Relaxed structures: CuZn(110) on Ti2N(111) (anti-rutile structure)

The metal film is strained to fit the substrate, and the learned potential PET-MAD placed it. DFT then relaxed the substrate's upper half and the film's two nearest planes, with the rest of the film rigid.

The strained film alone (32 Cu and 32 Zn atoms), relaxed in r2SCAN+rVV10:
64
Lattice="5.7764 0 0 -1.0442 16.6705 0 0 0 26.7035" pbc="T T F"
Zn 1.604 3.916 14.883
Zn 4.504 3.921 14.871
Zn 1.352 8.091 14.882
Zn 4.239 8.077 14.872
Zn 3.979 12.247 14.88
Zn 1.085 12.257 14.867
Zn 0.831 16.413 14.866
Zn 3.704 16.427 14.883
Cu 0.298 1.831 15.044
Cu 3.183 1.835 15.032
Cu 0.045 5.997 15.046
Cu 2.916 5.999 15.048
Cu -0.221 10.168 15.031
Cu 2.678 10.169 15.03
Cu 2.408 14.33 15.047
Cu -0.505 14.343 15.052
Zn 1.746 1.892 17.05
Cu 0.161 3.969 17.023
Cu 3.06 3.976 17.01
Zn 4.369 6.061 17.047
Cu -0.098 8.143 17.006
Cu 2.795 8.143 17.013
Zn 1.209 10.226 17.049
Zn 4.106 10.227 17.04
Cu -0.355 12.311 17.01
Cu 2.525 12.306 17.012
Zn 0.956 14.392 17.046
Cu -0.613 16.476 17.006
Cu 2.261 16.475 17.011
Zn 4.62 1.886 17.051
Zn 1.479 6.058 17.056
Zn 3.842 14.394 17.059
Cu 0.294 1.949 19.084
Cu 3.182 1.949 19.084
Zn 1.607 4.033 19.084
Zn 4.495 4.033 19.084
Cu 0.033 6.117 19.084
Cu 2.921 6.117 19.084
Zn 1.346 8.201 19.084
Zn 4.234 8.201 19.084
Cu -0.229 10.285 19.084
Cu 2.66 10.285 19.084
Zn 1.085 12.368 19.084
Zn 3.973 12.368 19.084
Cu -0.49 14.452 19.084
Cu 2.399 14.452 19.084
Zn 0.824 16.536 19.084
Zn 3.712 16.536 19.084
Zn 1.738 1.949 21.139
Zn 4.626 1.949 21.139
Cu 0.163 4.033 21.139
Cu 3.051 4.033 21.139
Zn 1.476 6.117 21.139
Zn 4.365 6.117 21.139
Cu -0.098 8.201 21.139
Cu 2.79 8.201 21.139
Zn 1.216 10.285 21.139
Zn 4.104 10.285 21.139
Cu -0.359 12.368 21.139
Cu 2.529 12.368 21.139
Zn 0.954 14.452 21.139
Zn 3.843 14.452 21.139
Cu -0.62 16.536 21.139
Cu 2.268 16.536 21.139

The substrate's slab alone (24 N and 48 Ti atoms), relaxed in r2SCAN+rVV10:
72
Lattice="5.7764 0 0 -1.0442 16.6705 0 0 0 26.7035" pbc="T T F"
N 1.325 1.003 5.5
N 2.903 6.56 5.5
N 4.48 12.117 5.5
Ti 2.951 2.21 5.557
Ti 4.528 7.767 5.557
Ti 0.329 13.324 5.557
Ti 0.097 2.614 5.78
Ti 4.093 4.924 5.756
Ti 1.674 8.171 5.78
Ti -0.106 10.481 5.756
Ti 3.251 13.728 5.78
Ti 1.471 16.038 5.756
Ti 1.266 5.348 5.913
Ti 2.843 10.905 5.913
Ti 4.42 16.462 5.913
N 4.2 3.179 6.795
N 0.001 8.736 6.795
N 1.578 14.293 6.795
Ti 1.386 1.049 7.737
Ti 2.963 6.606 7.737
Ti 4.54 12.163 7.737
Ti 4.272 1.461 7.94
Ti 2.549 3.717 7.915
N 1.295 5.35 7.95
Ti 0.073 7.018 7.94
Ti 4.126 9.274 7.915
N 2.872 10.907 7.95
Ti 1.65 12.575 7.94
Ti -0.073 14.831 7.915
N 4.45 16.464 7.95
Ti 5.421 4.132 8.15
Ti 1.222 9.689 8.15
Ti 2.799 15.246 8.15
N 2.622 1.981 9.091
N 4.199 7.538 9.091
N 0 13.095 9.091
Ti 1.422 5.349 10.008
Ti 2.999 10.905 10.008
Ti 4.577 16.462 10.008
Ti 0.918 2.488 10.159
N -0.259 4.174 10.229
Ti 2.495 8.045 10.159
N 1.319 9.73 10.229
Ti 4.073 13.601 10.159
N 2.896 15.287 10.229
Ti 2.734 0.312 10.333
Ti 4.312 5.869 10.333
Ti 0.113 11.425 10.333
Ti 3.797 3.015 10.402
Ti -0.402 8.572 10.402
Ti 1.176 14.128 10.402
N 0.917 0.871 11.376
N 2.494 6.428 11.376
N 4.071 11.985 11.376
Ti 4.879 1.288 12.313
Ti -0.188 4.096 12.278
Ti 0.68 6.845 12.313
Ti 1.39 9.653 12.278
Ti 2.257 12.402 12.313
Ti 2.967 15.21 12.278
Ti 2.891 4.781 12.496
Ti 4.468 10.338 12.496
Ti 0.269 15.895 12.496
Ti 2.164 1.947 12.594
N 3.877 3.029 12.611
Ti 3.742 7.504 12.594
N -0.322 8.586 12.611
Ti -0.457 13.061 12.594
N 1.256 14.143 12.611
N 3.144 0.238 12.673
N 4.721 5.795 12.673
N 0.522 11.352 12.673

The strained film alone (32 Cu and 32 Zn atoms), relaxed in r2SCAN+rVV10:
64
Lattice="5.7764 0 0 -1.0442 16.6705 0 0 0 26.7035" pbc="T T F"
Zn 1.347 4.154 14.703
Zn 4.236 4.154 14.703
Zn 1.086 8.322 14.703
Zn 3.975 8.322 14.703
Zn 0.825 12.49 14.703
Zn 3.713 12.49 14.703
Zn 0.564 16.657 14.703
Zn 3.452 16.657 14.703
Cu 0.034 2.07 14.835
Cu 2.922 2.07 14.835
Cu -0.227 6.238 14.835
Cu 2.661 6.238 14.835
Cu -0.488 10.405 14.835
Cu 2.4 10.405 14.835
Cu -0.749 14.573 14.835
Cu 2.139 14.573 14.835
Zn 1.477 2.07 16.866
Zn 4.365 2.07 16.866
Cu -0.097 4.153 16.854
Cu 2.792 4.153 16.854
Zn 1.216 6.238 16.866
Zn 4.104 6.238 16.866
Cu -0.358 8.32 16.854
Cu 2.531 8.32 16.854
Zn 0.955 10.405 16.866
Zn 3.843 10.405 16.866
Cu -0.619 12.488 16.854
Cu 2.269 12.488 16.854
Zn 0.694 14.573 16.866
Zn 3.582 14.573 16.866
Cu -0.88 16.656 16.854
Cu 2.009 16.656 16.854
Cu 0.034 2.072 18.923
Cu 2.922 2.072 18.923
Zn 1.347 4.156 18.923
Zn 4.236 4.156 18.923
Cu -0.227 6.239 18.923
Cu 2.661 6.239 18.923
Zn 1.086 8.323 18.923
Zn 3.975 8.323 18.923
Cu -0.488 10.407 18.923
Cu 2.4 10.407 18.923
Zn 0.825 12.491 18.923
Zn 3.713 12.491 18.923
Cu -0.749 14.575 18.923
Cu 2.139 14.575 18.923
Zn 0.564 16.659 18.923
Zn 3.452 16.659 18.923
Zn 1.478 2.072 20.978
Zn 4.366 2.072 20.978
Cu -0.097 4.156 20.978
Cu 2.792 4.156 20.978
Zn 1.217 6.239 20.978
Zn 4.105 6.239 20.978
Cu -0.358 8.323 20.978
Cu 2.53 8.323 20.978
Zn 0.956 10.407 20.978
Zn 3.844 10.407 20.978
Cu -0.619 12.491 20.978
Cu 2.269 12.491 20.978
Zn 0.695 14.575 20.978
Zn 3.583 14.575 20.978
Cu -0.88 16.659 20.978
Cu 2.008 16.659 20.978
